Relaxed structures from a DFT study of gaseous Ge(OH)2; name: dihydroxogermanium

They can include metastable forms and fragments. An ion may have rearranged or come apart. Learned potentials proposed many of the starting structures.

The neutral form of Ge(OH)2 (1 Ge, 2 H and 2 O atoms, singlet), relaxed in ωB97X-D3(BJ):
5
pbc="F F F"
Ge -0.449 -0.649 0.768
O 1.161 -1.04 0.131
H 1.457 -0.407 -0.534
O -0.667 0.819 -0.248
H -1.502 1.277 -0.117

The cation of Ge(OH)2 (1 Ge, 2 H and 2 O atoms, charge +1, doublet), relaxed in ωB97X-D3(BJ):
5
pbc="F F F"
Ge -0.05 -0.174 0.601
O 1.095 -0.797 -0.515
H 1.736 -1.47 -0.236
O -1.039 0.995 -0.172
H -1.743 1.446 0.322

The anion of Ge(OH)2 (1 Ge, 2 H and 2 O atoms, charge -1, doublet), relaxed in ωB97X-D3(BJ):
5
pbc="F F F"
Ge -0.391 -0.663 1.03
O 0.859 -1.049 -0.339
H 1.403 -0.262 -0.445
O -0.843 1.045 0.345
H -1.028 0.928 -0.592
